Relaxed crystal structures

Sr5Ti5O13 (P-1), relaxed in r2SCAN+U:
{"group": "P-1", "cell": {"a": 5.581, "b": 6.809, "c": 8.735, "alpha": 76.15, "beta": 71.01, "gamma": 90.85}, "sites": [["Sr", "1a", 0, 0, 0], ["Sr", "2i", 0.2012, 0.8026, 0.6022], ["Sr", "2i", 0.4007, 0.5832, 0.1992], ["Ti", "1c", 0, 0.5, 0], ["Ti", "2i", 0.207, 0.2916, 0.6072], ["Ti", "2i", 0.3953, 0.0988, 0.1952], ["O", "1h", 0.5, 0.5, 0.5], ["O", "2i", 0.0959, 0.4356, 0.7808], ["O", "2i", 0.1243, 0.8724, 0.2913], ["O", "2i", 0.1952, 0.289, 0.0804], ["O", "2i", 0.2679, 0.2133, 0.4014], ["O", "2i", 0.3035, 0.7034, 0.9163], ["O", "2i", 0.38, 0.0973, 0.7026]]}

TiNb2O3 (P4/mmm), relaxed in r2SCAN+U:
{"group": "P4/mmm", "cell": {"a": 4.164, "c": 4.18}, "sites": [["Ti", "1c", 0.5, 0.5, 0], ["Nb", "2e", 0, 0.5, 0.5], ["O", "2f", 0, 0.5, 0], ["O", "1b", 0, 0, 0.5]]}

Ti2TaO6 (P-421m), relaxed in r2SCAN+U:
{"group": "P-42_1m", "cell": {"a": 4.672, "c": 9.138}, "sites": [["Ti", "2c", 0, 0.5, 0.0849], ["Ti", "2c", 0, 0.5, 0.4146], ["Ta", "2c", 0, 0.5, 0.7488], ["O", "4e", 0.1963, 0.6963, 0.9189], ["O", "4e", 0.1994, 0.6994, 0.2377], ["O", "4e", 0.1998, 0.6998, 0.5926]]}

Al3TiO6 (P1), relaxed in r2SCAN+U:
{"group": "P1", "cell": {"a": 4.855, "b": 4.892, "c": 5.212, "alpha": 62.07, "beta": 62.92, "gamma": 60.25}, "sites": [["Al", "1a", 0, 0, 0], ["Al", "1a", 0.2071, 0.1984, 0.3874], ["Al", "1a", 0.5066, 0.4962, 0.4892], ["Ti", "1a", 0.7109, 0.7019, 0.8686], ["O", "1a", 0.141, 0.3759, 0.6866], ["O", "1a", 0.2853, 0.9067, 0.2022], ["O", "1a", 0.3972, 0.7851, 0.6878], ["O", "1a", 0.6103, 0.2738, 0.2014], ["O", "1a", 0.807, 0.1262, 0.6842], ["O", "1a", 0.9139, 0.6026, 0.1943]]}

Ti3WO8 (Pm), relaxed in r2SCAN+U:
{"group": "Pm", "cell": {"a": 5.995, "b": 6.535, "c": 7.257, "beta": 114.13}, "sites": [["Ti", "1a", 0, 0, 0], ["Ti", "1a", 0.0035, 0, 0.5082], ["Ti", "1a", 0.4855, 0, 0.4934], ["Ti", "1a", 0.5126, 0, 0.01], ["Ti", "1b", 0.2561, 0.5, 0.0035], ["Ti", "1b", 0.7656, 0.5, 0.0221], ["W", "1b", 0.2684, 0.5, 0.5122], ["W", "1b", 0.7444, 0.5, 0.5141], ["O", "1a", 0.1556, 0, 0.8188], ["O", "1a", 0.3525, 0, 0.2088], ["O", "1a", 0.6614, 0, 0.8201], ["O", "1a", 0.8468, 0, 0.2059], ["O", "1b", 0.0975, 0.5, 0.7055], ["O", "1b", 0.4001, 0.5, 0.3002], ["O", "1b", 0.6189, 0.5, 0.7285], ["O", "1b", 0.9028, 0.5, 0.3182], ["O", "2c", 0.0077, 0.3051, 0.0154], ["O", "2c", 0.2676, 0.1988, 0.5201], ["O", "2c", 0.5028, 0.305, 0.0101], ["O", "2c", 0.7401, 0.2075, 0.5096]]}

Ti2SiO6 (P42/mnm), relaxed in r2SCAN+U:
{"group": "P4_2/mnm", "cell": {"a": 4.456, "c": 8.632}, "sites": [["Si", "2a", 0, 0, 0], ["Ti", "4e", 0, 0, 0.3337], ["O", "4f", 0.2904, 0.2904, 0], ["O", "8j", 0.3125, 0.3125, 0.3463]]}

Ti3SiO8 (P21/c), relaxed in r2SCAN+U:
{"group": "P2_1/c", "cell": {"a": 5.34, "b": 4.498, "c": 9.789, "beta": 95.74}, "sites": [["Si", "2a", 0, 0, 0], ["Ti", "2d", 0.5, 0, 0.5], ["Ti", "4e", 0.759, 0, 0.2527], ["O", "4e", 0.2189, 0.2847, 0.0726], ["O", "4e", 0.9703, 0.3112, 0.3386], ["O", "4e", 0.7475, 0.313, 0.5698], ["O", "4e", 0.4751, 0.3178, 0.823]]}

Ti3SiO8 (P-421m), relaxed in r2SCAN+U:
{"group": "P-42_1m", "cell": {"a": 4.491, "c": 11.607}, "sites": [["Si", "2c", 0, 0.5, 0.8146], ["Ti", "2c", 0, 0.5, 0.0617], ["Ti", "2c", 0, 0.5, 0.3078], ["Ti", "2c", 0, 0.5, 0.5671], ["O", "4e", 0.187, 0.687, 0.9284], ["O", "4e", 0.1877, 0.6877, 0.7007], ["O", "4e", 0.209, 0.709, 0.1846], ["O", "4e", 0.1952, 0.6952, 0.4366]]}

Ti3SiO8 (P21/c), relaxed in HSE06:
{"group": "P2_1/c", "cell": {"a": 5.322, "b": 4.486, "c": 9.733, "beta": 95.53}, "sites": [["Si", "2a", 0, 0, 0], ["Ti", "2d", 0.5, 0, 0.5], ["Ti", "4e", 0.7587, 0.0046, 0.2536], ["O", "4e", 0.2197, 0.2862, 0.0732], ["O", "4e", 0.9711, 0.311, 0.3383], ["O", "4e", 0.7471, 0.3131, 0.5702], ["O", "4e", 0.4761, 0.3177, 0.8234]]}

Ti3SiO8 (P21/m), relaxed in r2SCAN+U:
{"group": "P2_1/m", "cell": {"a": 9.122, "b": 6.01, "c": 4.674, "beta": 99.91}, "sites": [["Ti", "2e", -0.0068, 0.25, 0.0144], ["Ti", "4f", 0.2505, -0.0006, 0.5668], ["Si", "2e", 0.4351, 0.25, 0.1612], ["O", "2e", 0.1372, 0.25, 0.385], ["O", "2e", 0.8549, 0.25, 0.6202], ["O", "4f", 0.1075, 0.9978, 0.8612], ["O", "2e", 0.3608, 0.25, 0.8155], ["O", "2e", 0.619, 0.25, 0.2233], ["O", "4f", 0.3762, 0.0294, 0.3024]]}

Ti3SiO8 (C2/c), relaxed in r2SCAN+U:
{"group": "C2/c", "cell": {"a": 8.907, "b": 10.704, "c": 4.805, "beta": 90.9}, "sites": [["Si", "4e", 0, 0.3229, 0.25], ["Ti", "4e", 0, 0.8423, 0.25], ["Ti", "8f", 0.2349, 0.5879, 0.2398], ["O", "8f", 0.1238, 0.4344, 0.4006], ["O", "8f", 0.1412, 0.945, 0.4238], ["O", "8f", 0.1069, 0.3101, 0.9439], ["O", "8f", 0.1128, 0.8012, 0.9141]]}

Ti3SiO8 (Pnn2), relaxed in r2SCAN+U:
{"group": "Pnn2", "cell": {"a": 9.617, "b": 4.456, "c": 5.371}, "sites": [["Si", "2a", 0, 0, 0.146], ["Ti", "2b", 0, 0.5, 0.6787], ["Ti", "4c", 0.2615, -0.0096, 0.8188], ["O", "4c", 0.0797, 0.2447, 0.3696], ["O", "4c", 0.5813, 0.2828, 0.3938], ["O", "4c", 0.847, 0.2234, 0.118], ["O", "4c", 0.3333, 0.2149, 0.1119]]}
